Relaxed structures: R-3m CdCl2(0001) on P-3m1 TiS2(0001)

7 cells of CdCl2(0001) on 9 of TiS2(0001), with [5-4-10] along [11-20]; the film is strained by +0.8% and +0.8% in the plane and −0.5% along its normal. The learned potential PET-MAD placed the film on the substrate, for up to three pairs of terminations. DFT then relaxed up to 6 Å on each side of the interface, with the rest of the substrate held and the rest of the film rigid, and the same atoms of each slab alone.

The interface (28 Cd, 56 Cl, 72 S and 36 Ti atoms), relaxed in r2SCAN+rVV10:
192
Lattice="10.2365 0 0 -5.1183 8.8651 0 0 0 57.6" pbc="T T F"
S 1.704 0.979 7.099
S 5.116 0.979 7.099
S 8.529 0.979 7.099
S -0.002 3.934 7.099
S 3.41 3.934 7.099
S 6.822 3.934 7.099
S -1.708 6.889 7.099
S 1.704 6.889 7.099
S 5.116 6.889 7.099
Ti 1.701 2.942 8.511
Ti 5.113 2.942 8.511
Ti 8.525 2.942 8.511
Ti -0.005 5.897 8.511
Ti 3.407 5.897 8.511
Ti 6.819 5.897 8.511
Ti -1.711 8.852 8.511
Ti 1.701 8.852 8.511
Ti 5.113 8.852 8.511
S -0.002 1.965 9.915
S 3.41 1.965 9.915
S 6.823 1.965 9.915
S -1.708 4.92 9.915
S 1.704 4.92 9.915
S 5.117 4.92 9.915
S -3.414 7.875 9.915
S -0.002 7.875 9.915
S 3.41 7.875 9.915
S 1.706 0.985 12.825
S 5.118 0.985 12.825
S 8.53 0.985 12.825
S 0 3.94 12.825
S 3.412 3.94 12.825
S 6.824 3.94 12.825
S -1.706 6.895 12.825
S 1.706 6.895 12.825
S 5.118 6.895 12.825
Ti 0 0 14.232
Ti 3.412 0 14.232
Ti 6.824 0 14.232
Ti -1.706 2.955 14.232
Ti 1.706 2.955 14.232
Ti 5.118 2.955 14.232
Ti -3.412 5.91 14.232
Ti 0 5.91 14.232
Ti 3.412 5.91 14.232
S 0 1.97 15.638
S 3.412 1.97 15.638
S 6.824 1.97 15.638
S -1.706 4.925 15.638
S 1.706 4.925 15.638
S 5.118 4.925 15.638
S -3.412 7.88 15.638
S 0 7.88 15.638
S 3.412 7.88 15.638
S 1.706 0.985 18.549
S 5.118 0.985 18.549
S 8.53 0.985 18.549
S 0 3.94 18.549
S 3.412 3.94 18.549
S 6.824 3.94 18.549
S -1.706 6.895 18.549
S 1.706 6.895 18.549
S 5.118 6.895 18.549
Ti 0 0 19.956
Ti 3.412 0 19.956
Ti 6.824 0 19.956
Ti -1.706 2.955 19.956
Ti 1.706 2.955 19.956
Ti 5.118 2.955 19.956
Ti -3.412 5.91 19.956
Ti 0 5.91 19.956
Ti 3.412 5.91 19.956
S 0 1.97 21.362
S 3.412 1.97 21.362
S 6.824 1.97 21.362
S -1.706 4.925 21.362
S 1.706 4.925 21.362
S 5.118 4.925 21.362
S -3.412 7.88 21.362
S 0 7.88 21.362
S 3.412 7.88 21.362
S 1.703 1.001 24.269
S 5.131 0.993 24.265
S 8.537 0.997 24.279
S 0.003 3.95 24.281
S 3.419 3.958 24.277
S 6.835 3.951 24.279
S -1.706 6.895 24.274
S 1.714 6.898 24.279
S 5.121 6.905 24.283
Ti -0.001 0.006 25.689
Ti 3.419 0.016 25.657
Ti -1.698 2.95 25.696
Ti 1.722 2.965 25.684
Ti 5.142 2.972 25.676
Ti -3.412 5.927 25.694
Ti -0.008 5.904 25.691
Ti 3.413 5.915 25.696
Ti 1.706 8.854 25.68
S 0.011 1.984 27.099
S 3.428 1.98 27.062
S 6.831 1.969 27.086
S -1.705 4.938 27.103
S 1.713 4.934 27.102
S 5.128 4.93 27.099
S -3.409 7.902 27.08
S -0.008 7.892 27.069
S 3.413 7.886 27.101
Cl 9.453 0.575 30.307
Cl 6.531 3.121 30.328
Cl -0.038 4.368 30.314
Cl 3.609 5.638 30.303
Cl -2.942 6.893 30.323
Cl 0.707 8.188 30.347
Cl 2.867 1.823 30.355
Cd 4.344 3.536 31.749
Cd -2.23 4.795 31.749
Cd 1.429 6.061 31.743
Cd 5.079 7.329 31.721
Cd 7.274 1.003 31.757
Cd 0.679 2.259 31.753
Cd -1.494 8.588 31.776
Cl 1.415 0.142 33.16
Cl 5.083 1.429 33.168
Cl -1.506 2.689 33.167
Cl 2.152 3.955 33.158
Cl 5.806 5.229 33.155
Cl -0.757 6.474 33.169
Cl 2.896 7.75 33.154
Cl 7.28 1 36.105
Cl 0.699 2.267 36.105
Cl 4.355 3.533 36.105
Cl -2.226 4.799 36.105
Cl 1.43 6.066 36.105
Cl 5.086 7.332 36.105
Cl -1.494 8.599 36.105
Cd 1.43 0.157 37.531
Cd 5.086 1.423 37.531
Cd -1.494 2.689 37.531
Cd 2.161 3.956 37.531
Cd 5.817 5.222 37.531
Cd -0.763 6.489 37.531
Cd 2.892 7.755 37.531
Cl 9.473 0.58 38.956
Cl 2.893 1.846 38.956
Cl 6.548 3.113 38.956
Cl -0.032 4.379 38.956
Cl 3.624 5.646 38.956
Cl -2.957 6.912 38.956
Cl 0.699 8.178 38.956
Cl 1.43 0.156 41.867
Cl 5.086 1.422 41.867
Cl -1.494 2.689 41.867
Cl 2.161 3.955 41.867
Cl 5.817 5.222 41.867
Cl -0.763 6.488 41.867
Cl 2.893 7.755 41.867
Cd 9.473 0.579 43.293
Cd 2.893 1.845 43.293
Cd 6.548 3.112 43.293
Cd -0.032 4.378 43.293
Cd 3.624 5.644 43.293
Cd -2.957 6.911 43.293
Cd 0.699 8.177 43.293
Cl 7.28 1.002 44.718
Cl 0.699 2.268 44.718
Cl 4.355 3.535 44.718
Cl -2.226 4.801 44.718
Cl 1.43 6.068 44.718
Cl 5.086 7.334 44.718
Cl -1.495 8.601 44.718
Cl 9.472 0.579 47.645
Cl 2.891 1.845 47.645
Cl 6.547 3.112 47.645
Cl -0.034 4.378 47.645
Cl 3.622 5.645 47.645
Cl -2.958 6.911 47.645
Cl 0.698 8.178 47.645
Cd 7.278 1.001 49.069
Cd 0.698 2.268 49.069
Cd 4.354 3.534 49.069
Cd -2.227 4.801 49.069
Cd 1.429 6.067 49.069
Cd 5.085 7.334 49.069
Cd -1.496 8.6 49.069
Cl 1.428 0.157 50.501
Cl 5.084 1.424 50.501
Cl -1.497 2.69 50.501
Cl 2.159 3.957 50.501
Cl 5.815 5.223 50.501
Cl -0.766 6.489 50.501
Cl 2.89 7.756 50.501

The strained slab of R-3m CdCl2(0001) alone (28 Cd and 56 Cl atoms), relaxed in r2SCAN+rVV10:
84
Lattice="10.2365 0 0 -5.1183 8.8651 0 0 0 33.6" pbc="T T F"
Cl 9.47 0.576 6.701
Cl 2.889 1.842 6.701
Cl 6.545 3.109 6.701
Cl -0.035 4.375 6.701
Cl 3.62 5.641 6.701
Cl -2.96 6.908 6.701
Cl 0.696 8.174 6.701
Cd 7.278 0.999 8.129
Cd 0.697 2.265 8.129
Cd 4.353 3.531 8.129
Cd -2.227 4.798 8.129
Cd 1.429 6.064 8.129
Cd 5.085 7.331 8.129
Cd -1.496 8.597 8.129
Cl 1.43 0.154 9.55
Cl 5.086 1.421 9.55
Cl -1.495 2.687 9.55
Cl 2.161 3.954 9.55
Cl 5.817 5.22 9.55
Cl -0.764 6.487 9.55
Cl 2.892 7.753 9.55
Cl 7.28 1 12.503
Cl 0.699 2.267 12.503
Cl 4.355 3.533 12.503
Cl -2.226 4.799 12.503
Cl 1.43 6.066 12.503
Cl 5.086 7.332 12.503
Cl -1.494 8.599 12.503
Cd 1.43 0.157 13.928
Cd 5.086 1.423 13.928
Cd -1.494 2.689 13.928
Cd 2.161 3.956 13.928
Cd 5.817 5.222 13.928
Cd -0.763 6.489 13.928
Cd 2.892 7.755 13.928
Cl 9.473 0.58 15.354
Cl 2.893 1.846 15.354
Cl 6.548 3.113 15.354
Cl -0.032 4.379 15.354
Cl 3.624 5.646 15.354
Cl -2.957 6.912 15.354
Cl 0.699 8.178 15.354
Cl 1.43 0.156 18.265
Cl 5.086 1.422 18.265
Cl -1.494 2.689 18.265
Cl 2.161 3.955 18.265
Cl 5.817 5.222 18.265
Cl -0.763 6.488 18.265
Cl 2.893 7.755 18.265
Cd 9.473 0.579 19.691
Cd 2.893 1.845 19.691
Cd 6.548 3.112 19.691
Cd -0.032 4.378 19.691
Cd 3.624 5.644 19.691
Cd -2.957 6.911 19.691
Cd 0.699 8.177 19.691
Cl 7.28 1.002 21.116
Cl 0.699 2.268 21.116
Cl 4.355 3.535 21.116
Cl -2.226 4.801 21.116
Cl 1.43 6.068 21.116
Cl 5.086 7.334 21.116
Cl -1.495 8.601 21.116
Cl 9.472 0.579 24.043
Cl 2.891 1.845 24.043
Cl 6.547 3.112 24.043
Cl -0.034 4.378 24.043
Cl 3.622 5.645 24.043
Cl -2.958 6.911 24.043
Cl 0.698 8.178 24.043
Cd 7.278 1.001 25.467
Cd 0.698 2.268 25.467
Cd 4.354 3.534 25.467
Cd -2.227 4.801 25.467
Cd 1.429 6.067 25.467
Cd 5.085 7.334 25.467
Cd -1.496 8.6 25.467
Cl 1.428 0.157 26.899
Cl 5.084 1.424 26.899
Cl -1.497 2.69 26.899
Cl 2.159 3.957 26.899
Cl 5.815 5.223 26.899
Cl -0.766 6.489 26.899
Cl 2.89 7.756 26.899
